Relaxed structures from a DFT study of these cases:
- bulk tetragonal (P4mm) PbTiO3; stress-free
- bulk CsCl-type NiAl; stress-free
- a shorted capacitor of tetragonal (P4mm) PbTiO3 (001) between Ni-ended NiAl(001) electrodes; 17 cation planes thick, ending in TiO2, CsCl-type NiAl strained to fit the film, abrupt single-domain model

They can include metastable forms, forms that only their symmetry keeps from distorting, and reference structures, such as a clean host or a free molecule. Many lattices were held, and may come from another functional. Learned potentials proposed many of the starting structures, and made any amorphous part.

A periodic stack of film and electrode (6 Al, 8 Ni, 26 O, 8 Pb and 9 Ti atoms), relaxed in r2SCAN+rVV10 with its third lattice vector free:
57
Lattice="3.8785 0 0 0 3.8785 0 0 0 45.3106" pbc="T T T"
O 1.939 0 1.682
O 0 1.939 1.682
Ti 1.939 1.939 1.954
O 1.939 1.939 3.759
Pb 0 0 4.095
O 1.939 0 5.773
O 0 1.939 5.773
Ti 1.939 1.939 6.039
O 1.939 1.939 7.844
Pb 0 0 8.181
O 1.939 0 9.856
O 0 1.939 9.856
Ti 1.939 1.939 10.12
O 1.939 1.939 11.926
Pb 0 0 12.266
O 1.939 0 13.942
O 0 1.939 13.942
Ti 1.939 1.939 14.206
O 1.939 1.939 16.013
Pb 0 0 16.352
O 1.939 0 18.028
O 0 1.939 18.028
Ti 1.939 1.939 18.293
O 1.939 1.939 20.1
Pb 0 0 20.434
O 1.939 0 22.109
O 0 1.939 22.109
Ti 1.939 1.939 22.366
O 1.939 1.939 24.184
Pb 0 0 24.496
O 1.939 0 26.182
O 0 1.939 26.182
Ti 1.939 1.939 26.407
O 1.939 1.939 28.251
Pb 0 0 28.518
O 1.939 0 30.208
O 0 1.939 30.208
Ti 1.939 1.939 30.361
Ni 1.939 0 32.145
Ni 0 1.939 32.145
Al 0 0 33.568
Al 1.939 1.939 33.564
Ni 1.939 0 35.067
Ni 0 1.939 35.067
Al 0 0 36.603
Al 1.939 1.939 36.601
Ni 1.939 0 38.144
Ni 0 1.939 38.144
Al 0 0 39.62
Al 1.939 1.939 39.618
Ni 1.939 0 41.032
Ni 0 1.939 41.032
O 1.939 0 42.917
O 0 1.939 42.917
Ti 1.939 1.939 43.201
O 1.939 1.939 44.998
Pb 0 0 45.303
